Relaxed crystal structures

K4BeAs2 (R-3m), relaxed in r2SCAN:
{"group": "R-3m", "cell": {"a": 5.674, "c": 25.867}, "sites": [["K", "6c", 0, 0, 0.2085], ["K", "6c", 0, 0, 0.3759], ["Be", "3a", 0, 0, 0], ["As", "6c", 0, 0, 0.08]]}
